Relaxed crystal structures

Pr2Ni12Si7 (P-6), relaxed in r2SCAN:
{"group": "P-6", "cell": {"a": 9.188, "c": 3.742}, "sites": [["Pr", "1a", 0, 0, 0], ["Pr", "1d", "1/3", "2/3", 0.5], ["Ni", "3j", 0.1159, 0.3862, 0], ["Ni", "3j", 0.3908, 0.1969, 0], ["Ni", "3k", 0.0326, 0.7514, 0.5], ["Ni", "3k", 0.5612, 0.1348, 0.5], ["Si", "1e", "2/3", "1/3", 0], ["Si", "3j", 0.0494, 0.6046, 0], ["Si", "3k", 0.2719, 0.0291, 0.5]]}

DyNi2Si2 (I4/mmm), relaxed in r2SCAN:
{"group": "I4/mmm", "cell": {"a": 3.947, "c": 9.437}, "sites": [["Dy", "2a", 0, 0, 0], ["Ni", "4d", 0, 0.5, 0.25], ["Si", "4e", 0, 0, 0.3719]]}

HfNi2Si2 (I4/mmm), relaxed in r2SCAN:
{"group": "I4/mmm", "cell": {"a": 3.727, "c": 9.607}, "sites": [["Hf", "2a", 0, 0, 0], ["Ni", "4d", 0, 0.5, 0.25], ["Si", "4e", 0, 0, 0.3802]]}

NpNi2Si2 (I4/mmm), relaxed in r2SCAN:
{"group": "I4/mmm", "cell": {"a": 3.941, "c": 9.693}, "sites": [["Np", "2a", 0, 0, 0], ["Ni", "4d", 0, 0.5, 0.25], ["Si", "4e", 0, 0, 0.3727]]}

ThNiSi (I41md), relaxed in r2SCAN:
{"group": "I4_1md", "cell": {"a": 4.085, "c": 13.958}, "sites": [["Th", "4a", 0, 0, 0], ["Ni", "4a", 0, 0, 0.4104], ["Si", "4a", 0, 0, 0.5801]]}
